Relaxed structures from a DFT study of SiH2(NMe2)2 adsorbed on bare cubic TaN(100), distorted

They can include metastable forms and reference structures, such as a clean host or a free molecule. Learned potentials proposed many of the starting structures, and made any amorphous part.

A slab (C4H14N50SiTa48), relaxed in r2SCAN+rVV10 with the first 32 atoms held:
117
Lattice="12.4087 0 0 0 12.4087 0 0 0 26" pbc="T T F"
N 0 0 5
N 3.102 0 5
N 6.204 0 5
N 9.306 0 5
Ta 1.551 1.551 5
Ta 4.653 1.551 5
Ta 7.755 1.551 5
Ta 10.858 1.551 5
N 0 3.102 5
N 3.102 3.102 5
N 6.204 3.102 5
N 9.306 3.102 5
Ta 1.551 4.653 5
Ta 4.653 4.653 5
Ta 7.755 4.653 5
Ta 10.858 4.653 5
N 0 6.204 5
N 3.102 6.204 5
N 6.204 6.204 5
N 9.306 6.204 5
Ta 1.551 7.755 5
Ta 4.653 7.755 5
Ta 7.755 7.755 5
Ta 10.858 7.755 5
N 0 9.306 5
N 3.102 9.306 5
N 6.204 9.306 5
N 9.306 9.306 5
Ta 1.551 10.858 5
Ta 4.653 10.858 5
Ta 7.755 10.858 5
Ta 10.858 10.858 5
N 4.603 1.373 7.148
N 10.807 1.361 7.126
N 1.597 1.717 7.1
N 7.8 1.724 7.101
Ta 9.483 3.12 7.146
N 1.564 4.491 7.1
N 7.794 4.494 7.103
N 4.641 4.844 7.135
N 10.867 4.841 7.125
Ta 2.929 6.208 7.107
N 10.863 7.568 7.124
N 1.566 7.931 7.079
N 7.798 7.915 7.107
Ta 9.486 9.29 7.142
N 1.593 10.686 7.101
N 7.806 10.69 7.097
N 10.802 11.051 7.132
Ta 6.315 0.001 7.187
Ta 9.1 0.005 7.163
Ta 3.269 3.132 7.16
Ta 6.126 3.093 7.191
Ta 12.326 3.093 7.205
Ta 0.169 6.204 7.239
Ta 6.347 6.209 7.198
Ta 9.146 6.203 7.164
N 4.644 7.576 7.151
Ta 3.28 9.284 7.154
Ta 6.127 9.315 7.2
Ta 12.318 9.32 7.2
N 4.609 11.038 7.151
Ta 0.115 12.407 7.177
Ta 2.903 12.405 7.167
Ta 1.408 1.635 9.223
Ta 4.793 1.648 9.247
Ta 7.641 1.626 9.223
Ta 10.96 1.636 9.242
Ta 7.642 4.533 9.219
Ta 10.965 4.525 9.239
Ta 7.649 7.886 9.223
Ta 10.976 7.874 9.235
Ta 1.417 10.768 9.219
Ta 4.801 10.768 9.25
Ta 7.647 10.794 9.221
Ta 10.971 10.766 9.243
N 3.068 0.001 9.29
N 9.285 0.002 9.316
Ta 1.371 4.5 9.306
Ta 4.809 4.507 9.257
N 3.108 6.206 9.328
N 9.283 6.204 9.291
Ta 1.398 7.871 9.255
Ta 4.83 7.919 9.304
N 3.115 3.072 9.393
N 9.316 3.084 9.439
N 3.126 9.338 9.386
N 9.326 9.325 9.434
N 6.221 6.21 9.455
N 12.343 6.198 9.491
N 12.374 12.404 9.543
N 6.178 0.006 9.563
N 12.343 3.043 10.007
N 6.245 3.066 9.976
N 12.375 9.339 9.97
N 6.268 9.368 10.002
Si 3.094 6.206 11.063
H 1.945 7.349 11.148
H 4.237 5.07 11.164
N 1.881 4.989 11.663
N 4.297 7.432 11.669
H 3.255 3.382 11.885
H 5.897 6.061 11.937
H 2.907 9.022 11.899
H 0.299 6.377 11.957
H 1.586 3.029 12.362
C 2.373 3.788 12.371
H 12.33 4.697 12.37
C 0.695 5.47 12.403
C 5.486 6.952 12.403
H 6.247 7.738 12.389
C 3.8 8.63 12.376
H 4.577 9.4 12.352
H 2.611 4.029 13.414
H 5.23 6.734 13.446
H 3.579 8.393 13.423
H 0.952 5.659 13.451

A slab (C4H14N50SiTa48), relaxed in r2SCAN+rVV10 with the first 32 atoms held:
117
Lattice="12.4087 0 0 0 12.4087 0 0 0 26" pbc="T T F"
N 0 0 5
N 3.102 0 5
N 6.204 0 5
N 9.306 0 5
Ta 1.551 1.551 5
Ta 4.653 1.551 5
Ta 7.755 1.551 5
Ta 10.858 1.551 5
N 0 3.102 5
N 3.102 3.102 5
N 6.204 3.102 5
N 9.306 3.102 5
Ta 1.551 4.653 5
Ta 4.653 4.653 5
Ta 7.755 4.653 5
Ta 10.858 4.653 5
N 0 6.204 5
N 3.102 6.204 5
N 6.204 6.204 5
N 9.306 6.204 5
Ta 1.551 7.755 5
Ta 4.653 7.755 5
Ta 7.755 7.755 5
Ta 10.858 7.755 5
N 0 9.306 5
N 3.102 9.306 5
N 6.204 9.306 5
N 9.306 9.306 5
Ta 1.551 10.858 5
Ta 4.653 10.858 5
Ta 7.755 10.858 5
Ta 10.858 10.858 5
Ta 9.137 0.003 7.12
N 4.585 1.378 7.114
N 1.607 1.739 7.105
N 7.762 1.731 7.138
Ta 9.464 3.109 7.124
N 1.595 4.489 7.109
N 7.76 4.48 7.097
N 10.848 4.826 7.139
N 4.675 4.864 7.098
Ta 9.162 6.219 7.104
N 4.675 7.55 7.097
N 1.599 7.92 7.115
N 7.741 7.944 7.075
Ta 3.299 9.279 7.149
Ta 9.463 9.291 7.126
N 1.61 10.672 7.1
N 7.766 10.682 7.14
N 4.579 11.04 7.111
N 10.825 11.027 7.149
Ta 2.876 0.003 7.153
Ta 6.274 0.001 7.217
N 10.829 1.374 7.152
Ta 3.3 3.134 7.152
Ta 6.073 3.106 7.227
Ta 12.333 3.088 7.203
Ta 0.149 6.209 7.195
Ta 2.929 6.205 7.155
N 10.858 7.591 7.159
Ta 6.061 9.315 7.221
Ta 12.333 9.314 7.211
Ta 0.118 12.406 7.193
Ta 6.383 6.202 7.286
Ta 7.637 1.431 9.235
Ta 4.767 1.483 9.237
Ta 1.446 1.626 9.229
Ta 1.43 4.535 9.222
Ta 4.685 4.595 9.198
Ta 7.627 7.71 9.243
Ta 4.7 7.813 9.194
Ta 1.434 7.88 9.227
Ta 1.451 10.791 9.227
Ta 11.005 10.759 9.249
Ta 4.772 10.92 9.232
Ta 7.634 10.973 9.237
Ta 11.002 1.652 9.251
N 9.313 3.086 9.328
Ta 11.027 4.49 9.256
Ta 7.585 4.659 9.278
N 3.056 6.205 9.323
N 9.35 6.191 9.347
Ta 11.039 7.928 9.305
N 9.32 9.322 9.326
N 9.301 12.407 9.343
N 3.078 0.001 9.353
N 3.125 3.068 9.429
N 3.134 9.339 9.426
N 0.009 6.208 9.459
N 12.385 0.004 9.563
N 6.209 3.062 9.633
N 6.054 6.206 9.585
N 6.233 9.327 9.6
N 6.179 12.407 9.916
N 0.051 3.056 9.987
N 0.07 9.374 10.006
Si 9.323 6.195 11.087
H 8.141 7.332 11.133
H 10.448 5.068 11.217
N 8.062 4.996 11.641
N 10.486 7.455 11.685
H 9.391 3.342 11.791
H 9.083 9.039 11.855
H 12.104 6.113 11.98
H 6.524 6.416 12.014
H 7.716 3.013 12.254
C 8.522 3.752 12.296
H 6.095 4.735 12.348
C 6.896 5.477 12.412
C 11.679 7.005 12.431
H 0.019 7.801 12.408
C 9.964 8.658 12.364
H 10.737 9.432 12.35
H 8.765 3.94 13.347
H 9.717 8.434 13.408
H 7.165 5.602 13.467
H 11.423 6.799 13.477

A slab (C4H14N50SiTa48), relaxed in r2SCAN+rVV10 with the first 32 atoms held:
117
Lattice="12.4087 0 0 0 12.4087 0 0 0 26" pbc="T T F"
N 0 0 5
N 3.102 0 5
N 6.204 0 5
N 9.306 0 5
Ta 1.551 1.551 5
Ta 4.653 1.551 5
Ta 7.755 1.551 5
Ta 10.858 1.551 5
N 0 3.102 5
N 3.102 3.102 5
N 6.204 3.102 5
N 9.306 3.102 5
Ta 1.551 4.653 5
Ta 4.653 4.653 5
Ta 7.755 4.653 5
Ta 10.858 4.653 5
N 0 6.204 5
N 3.102 6.204 5
N 6.204 6.204 5
N 9.306 6.204 5
Ta 1.551 7.755 5
Ta 4.653 7.755 5
Ta 7.755 7.755 5
Ta 10.858 7.755 5
N 0 9.306 5
N 3.102 9.306 5
N 6.204 9.306 5
N 9.306 9.306 5
Ta 1.551 10.858 5
Ta 4.653 10.858 5
Ta 7.755 10.858 5
Ta 10.858 10.858 5
N 4.614 1.364 7.072
N 10.85 1.387 7.135
N 7.761 1.708 7.12
N 1.603 1.751 7.099
Ta 9.454 3.111 7.11
N 1.604 4.477 7.104
N 7.77 4.487 7.139
N 4.616 4.843 7.098
N 10.853 4.834 7.147
Ta 9.172 6.216 7.111
N 4.621 7.564 7.104
N 10.853 7.601 7.148
N 1.589 7.942 7.098
N 7.773 7.94 7.146
Ta 3.308 9.281 7.146
Ta 9.446 9.333 7.117
N 1.605 10.677 7.109
N 7.75 10.701 7.117
N 4.595 11.036 7.085
N 10.866 11.042 7.136
Ta 9.157 12.399 7.133
Ta 0.156 0.008 7.19
Ta 2.894 0.014 7.165
Ta 3.325 3.103 7.18
Ta 6.051 3.084 7.213
Ta 12.325 3.112 7.226
Ta 0.153 6.21 7.202
Ta 2.899 6.213 7.162
Ta 6.304 6.213 7.228
Ta 6.069 9.321 7.205
Ta 12.324 9.315 7.232
Ta 6.283 0.001 7.269
Ta 1.43 1.638 9.219
Ta 10.996 1.673 9.234
Ta 10.987 4.545 9.241
Ta 1.435 4.584 9.224
Ta 4.767 4.757 9.213
Ta 7.635 4.792 9.234
Ta 7.629 7.643 9.242
Ta 4.771 7.675 9.221
Ta 1.441 7.832 9.218
Ta 10.987 7.875 9.246
Ta 10.993 10.749 9.233
Ta 1.43 10.778 9.227
Ta 4.739 10.907 9.204
N 9.339 0.006 9.317
Ta 7.64 1.443 9.281
Ta 4.768 1.499 9.344
N 9.321 3.1 9.328
N 3.068 -0.001 9.353
N 3.133 3.12 9.371
N 3.064 6.213 9.385
N 9.307 6.212 9.352
N 3.146 9.319 9.355
N 9.322 9.313 9.355
Ta 7.675 10.964 9.355
N 12.387 0.004 9.545
N 6.259 3.148 9.485
N 6.231 9.295 9.528
N 12.377 6.211 9.55
N 0.027 3.111 9.923
N 6.186 6.21 9.928
N 0.028 9.306 9.923
N 6.09 12.3 10.093
H 7.628 1.441 11.379
N 4.988 1.517 11.638
Si 6.552 0.363 11.725
N 7.747 11.247 11.652
H 9.557 12.323 11.794
H 6.021 3.336 11.913
H 3.727 12.232 11.881
H 6.099 9.959 12.021
H 2.941 1.377 12.181
H 4.274 3.419 12.232
H 7.681 9.21 12.245
H 9.681 10.603 12.225
C 3.876 0.818 12.309
C 5.173 2.797 12.332
C 9.047 11.497 12.288
C 7.113 10.136 12.386
H 6.466 0.29 13.231
H 4.075 0.718 13.383
H 5.35 2.631 13.403
H 8.914 11.739 13.351
H 7.071 10.36 13.46

A slab (C4H14N50SiTa48), relaxed in r2SCAN+rVV10 with the first 32 atoms held:
117
Lattice="12.4087 0 0 0 12.4087 0 0 0 26" pbc="T T F"
N 0 0 5
N 3.102 0 5
N 6.204 0 5
N 9.306 0 5
Ta 1.551 1.551 5
Ta 4.653 1.551 5
Ta 7.755 1.551 5
Ta 10.858 1.551 5
N 0 3.102 5
N 3.102 3.102 5
N 6.204 3.102 5
N 9.306 3.102 5
Ta 1.551 4.653 5
Ta 4.653 4.653 5
Ta 7.755 4.653 5
Ta 10.858 4.653 5
N 0 6.204 5
N 3.102 6.204 5
N 6.204 6.204 5
N 9.306 6.204 5
Ta 1.551 7.755 5
Ta 4.653 7.755 5
Ta 7.755 7.755 5
Ta 10.858 7.755 5
N 0 9.306 5
N 3.102 9.306 5
N 6.204 9.306 5
N 9.306 9.306 5
Ta 1.551 10.858 5
Ta 4.653 10.858 5
Ta 7.755 10.858 5
Ta 10.858 10.858 5
N 10.977 7.588 7.042
N 4.653 1.365 7.112
N 10.807 1.382 7.107
N 1.572 1.73 7.145
N 7.798 1.754 7.132
Ta 3.309 3.08 7.143
Ta 9.513 3.128 7.132
N 1.619 4.447 7.122
N 7.847 4.546 7.149
N 4.578 4.819 7.102
N 10.845 4.869 7.111
Ta 2.929 6.228 7.147
N 4.631 7.604 7.107
N 7.659 7.926 7.116
N 1.534 7.968 7.096
Ta 9.433 9.212 7.116
Ta 3.282 9.32 7.147
N 7.797 10.648 7.14
N 1.564 10.675 7.134
N 10.761 10.977 7.098
N 4.611 11.07 7.104
Ta 2.912 12.403 7.119
Ta 9.111 12.391 7.143
Ta 0.074 -0.001 7.196
Ta 6.104 3.13 7.197
Ta 12.298 3.107 7.198
Ta 0.154 6.199 7.234
Ta 6.275 6.188 7.213
Ta 9.22 6.339 7.187
Ta 6.046 9.337 7.201
Ta 6.331 12.397 7.229
Ta 12.241 9.323 7.253
Ta 1.416 1.457 9.249
Ta 7.653 1.473 9.221
Ta 10.981 1.496 9.214
Ta 4.738 1.558 9.201
Ta 10.957 4.61 9.197
Ta 1.478 4.704 9.222
Ta 4.766 4.719 9.223
Ta 4.756 7.628 9.226
Ta 1.481 7.661 9.203
Ta 4.725 10.89 9.189
Ta 1.425 10.977 9.235
Ta 11.007 10.968 9.224
N 3.129 3.1 9.335
N 9.34 3.088 9.315
Ta 7.614 4.756 9.256
Ta 7.623 7.595 9.258
Ta 10.912 7.718 9.312
N 3.126 9.307 9.314
Ta 7.629 10.975 9.323
N 3.083 0.019 9.393
N 9.305 0.029 9.386
N 9.3 6.128 9.411
N 3.094 6.183 9.454
N 0.069 9.313 9.509
N 6.204 9.277 9.45
N 0.05 3.094 9.613
N 6.244 3.107 9.575
N 6.114 0.042 9.747
N 12.386 6.172 9.669
N 9.386 9.417 9.719
N 12.394 0.006 9.957
N 6.16 6.17 9.98
H 7.951 7.982 11.347
N 10.57 7.906 11.521
Si 9.034 9.081 11.451
N 7.847 10.62 11.528
H 9.483 6.107 11.786
H 6.072 9.506 11.829
H 9.513 11.914 11.824
H 11.836 9.582 11.87
H 7.937 0.212 12.215
H 0.162 8.009 12.208
C 10.253 6.688 12.287
C 11.642 8.587 12.273
C 6.642 10.3 12.311
C 8.534 11.703 12.259
H 11.152 6.073 12.397
H 6.01 11.19 12.402
H 9.234 9.289 12.941
H 9.901 6.96 13.291
H 11.359 8.684 13.327
H 6.925 9.971 13.319
H 8.67 11.424 13.31

The free adsorbate (C4H14N2Si), relaxed in r2SCAN+rVV10:
21
C4H14N2Si
Si -0.001 0.002 -1.167
H -0.895 0.886 -1.952
H 0.893 -0.88 -1.955
C -0.588 -2.31 0.247
N -1.055 -1.066 -0.327
C -2.309 -0.616 0.241
H 0.336 -2.629 -0.238
H -0.395 -2.227 1.327
H -1.332 -3.103 0.107
H -2.234 -0.421 1.32
H -2.638 0.302 -0.248
H -3.09 -1.373 0.097
C 0.588 2.309 0.253
N 1.054 1.066 -0.326
C 2.309 0.616 0.24
H 1.333 3.103 0.114
H -0.336 2.629 -0.231
H 0.396 2.224 1.332
H 2.638 -0.301 -0.251
H 2.235 0.417 1.319
H 3.09 1.372 0.098

A slab (C4H14N50SiTa48), relaxed in rev-vdW-DF2 with the first 32 atoms held:
117
Lattice="12.4534 0 0 0 12.4534 0 0 0 26.0936" pbc="T T F"
N 0 0 5.018
N 3.113 0 5.018
N 6.226 0 5.018
N 9.339 0 5.018
Ta 1.557 1.557 5.018
Ta 4.67 1.557 5.018
Ta 7.783 1.557 5.018
Ta 10.897 1.557 5.018
N 0 3.113 5.018
N 3.113 3.113 5.018
N 6.226 3.113 5.018
N 9.339 3.113 5.018
Ta 1.557 4.67 5.018
Ta 4.67 4.67 5.018
Ta 7.783 4.67 5.018
Ta 10.897 4.67 5.018
N 0 6.226 5.018
N 3.113 6.226 5.018
N 6.226 6.226 5.018
N 9.339 6.226 5.018
Ta 1.557 7.783 5.018
Ta 4.67 7.783 5.018
Ta 7.783 7.783 5.018
Ta 10.897 7.783 5.018
N 0 9.339 5.018
N 3.113 9.339 5.018
N 6.226 9.339 5.018
N 9.339 9.339 5.018
Ta 1.557 10.897 5.018
Ta 4.67 10.897 5.018
Ta 7.783 10.897 5.018
Ta 10.897 10.897 5.018
N 1.583 1.722 7.138
N 7.803 1.724 7.145
N 1.557 4.506 7.122
N 7.803 4.513 7.142
Ta 2.941 6.234 7.143
N 7.805 7.941 7.144
N 1.545 7.96 7.102
N 1.574 10.727 7.14
N 7.809 10.735 7.141
Ta 0.107 0.002 7.212
Ta 6.328 0 7.225
Ta 9.152 0.005 7.179
N 4.627 1.387 7.173
N 10.855 1.377 7.154
Ta 3.261 3.141 7.202
Ta 6.132 3.108 7.225
Ta 9.491 3.124 7.189
Ta 12.356 3.107 7.237
N 10.898 4.848 7.154
N 4.65 4.855 7.152
Ta 6.348 6.231 7.223
Ta 9.187 6.227 7.179
N 4.656 7.611 7.164
N 10.9 7.606 7.152
Ta 3.265 9.315 7.199
Ta 6.131 9.346 7.231
Ta 9.491 9.331 7.189
Ta 12.34 9.353 7.243
N 4.628 11.064 7.176
N 10.852 11.081 7.158
Ta 2.928 12.451 7.177
Ta 0.156 6.223 7.255
Ta 1.437 1.608 9.262
Ta 4.78 1.629 9.285
Ta 7.694 1.599 9.267
Ta 10.973 1.629 9.286
Ta 1.395 4.541 9.331
Ta 4.805 4.533 9.286
Ta 7.701 4.584 9.257
Ta 10.972 4.558 9.278
Ta 1.426 7.874 9.281
Ta 4.82 7.936 9.332
Ta 7.704 7.88 9.261
Ta 10.972 7.881 9.272
Ta 4.789 10.829 9.288
Ta 10.973 10.825 9.284
Ta 1.452 10.854 9.256
Ta 7.696 10.858 9.266
N 3.08 0.003 9.356
N 9.319 0.001 9.384
N 3.119 3.083 9.447
N 3.116 6.225 9.378
N 9.313 6.227 9.357
N 3.126 9.375 9.443
N 9.343 3.096 9.503
N 6.239 6.232 9.491
N 12.389 6.222 9.518
N 9.351 9.357 9.505
N 6.207 0.005 9.604
N 12.419 12.451 9.586
N 6.273 3.078 9.884
N 12.405 3.062 9.931
N 6.288 9.393 9.923
N 12.433 9.37 9.851
Si 3.103 6.227 11.127
H 4.253 5.081 11.22
H 1.942 7.382 11.195
N 1.869 5.003 11.711
N 4.318 7.471 11.718
H 3.254 3.394 11.943
H 5.921 6.086 11.982
H 0.281 6.404 11.99
H 2.911 9.059 11.953
H 1.572 3.029 12.407
C 2.36 3.799 12.425
H 12.349 4.718 12.419
C 0.679 5.493 12.447
H 6.282 7.772 12.439
C 3.813 8.667 12.432
H 4.589 9.45 12.413
C 5.51 6.985 12.452
H 2.589 4.04 13.478
H 0.935 5.69 13.504
H 5.255 6.765 13.504
H 3.593 8.424 13.487

A slab (C4H14N50SiTa48), relaxed in vdW-DF2 with the first 32 atoms held:
117
Lattice="12.7711 0 0 0 12.7711 0 0 0 26.7592" pbc="T T F"
N 0 0 5.146
N 3.193 0 5.146
N 6.385 0 5.146
N 9.578 0 5.146
Ta 1.596 1.596 5.146
Ta 4.789 1.596 5.146
Ta 7.981 1.596 5.146
Ta 11.175 1.596 5.146
N 0 3.193 5.146
N 3.193 3.193 5.146
N 6.385 3.193 5.146
N 9.578 3.193 5.146
Ta 1.596 4.789 5.146
Ta 4.789 4.789 5.146
Ta 7.981 4.789 5.146
Ta 11.175 4.789 5.146
N 0 6.385 5.146
N 3.193 6.385 5.146
N 6.385 6.385 5.146
N 9.578 6.385 5.146
Ta 1.596 7.981 5.146
Ta 4.789 7.981 5.146
Ta 7.981 7.981 5.146
Ta 11.175 7.981 5.146
N 0 9.578 5.146
N 3.193 9.578 5.146
N 6.385 9.578 5.146
N 9.578 9.578 5.146
Ta 1.596 11.175 5.146
Ta 4.789 11.175 5.146
Ta 7.981 11.175 5.146
Ta 11.175 11.175 5.146
N 1.657 1.767 7.315
N 8.048 1.778 7.318
Ta 9.776 3.223 7.342
N 1.615 4.616 7.32
N 8.037 4.638 7.328
N 11.198 4.984 7.347
Ta 3.007 6.389 7.328
N 8.046 8.133 7.334
N 1.617 8.171 7.286
Ta 9.784 9.552 7.336
N 1.656 11.002 7.321
N 8.054 10.997 7.313
Ta 6.485 0.002 7.405
Ta 9.347 0.005 7.388
N 4.726 1.415 7.381
N 11.104 1.402 7.352
Ta 3.378 3.225 7.367
Ta 6.33 3.178 7.429
Ta 12.694 3.176 7.448
N 4.763 4.987 7.363
Ta 6.521 6.392 7.409
Ta 9.427 6.382 7.394
N 4.767 7.797 7.387
N 11.191 7.789 7.352
Ta 3.392 9.553 7.36
Ta 6.332 9.589 7.44
Ta 12.688 9.6 7.439
N 4.733 11.358 7.383
N 11.098 11.375 7.362
Ta 0.103 12.768 7.388
Ta 2.975 12.769 7.399
Ta 0.183 6.386 7.467
N 3.127 0.002 9.53
Ta 1.429 1.676 9.519
Ta 7.845 1.673 9.525
Ta 11.289 1.694 9.548
Ta 4.962 4.63 9.546
Ta 7.838 4.643 9.527
Ta 11.298 4.636 9.542
N 9.549 6.382 9.516
Ta 1.434 8.104 9.544
Ta 7.857 8.144 9.529
Ta 11.324 8.115 9.544
Ta 1.441 11.068 9.523
Ta 7.856 11.118 9.521
N 9.531 0.004 9.554
Ta 4.947 1.72 9.557
N 3.207 3.157 9.645
Ta 1.392 4.609 9.606
N 3.194 6.388 9.626
Ta 4.993 8.167 9.601
N 3.226 9.615 9.637
Ta 4.96 11.067 9.556
Ta 11.308 11.058 9.55
N 9.584 3.171 9.679
N 6.416 6.397 9.717
N 9.604 9.596 9.672
N 6.338 0.011 9.836
N 12.694 6.37 9.763
N 12.717 12.761 9.805
N 12.696 3.119 10.338
N 6.431 3.15 10.318
N 12.738 9.612 10.309
N 6.463 9.653 10.342
Si 3.183 6.384 11.385
H 2.027 7.532 11.442
H 4.33 5.244 11.454
N 1.961 5.156 12.036
N 4.393 7.617 12.047
H 3.347 3.534 12.276
H 6.01 6.237 12.332
H 0.351 6.543 12.336
H 2.997 9.229 12.289
H 1.698 3.2 12.824
C 2.485 3.957 12.779
C 0.78 5.669 12.814
C 5.578 7.106 12.817
C 3.865 8.813 12.789
H 4.646 9.577 12.827
H 0.02 4.886 12.86
H 6.334 7.894 12.864
H 2.763 4.232 13.803
H 1.08 5.926 13.836
H 5.285 6.842 13.84
H 3.594 8.539 13.815
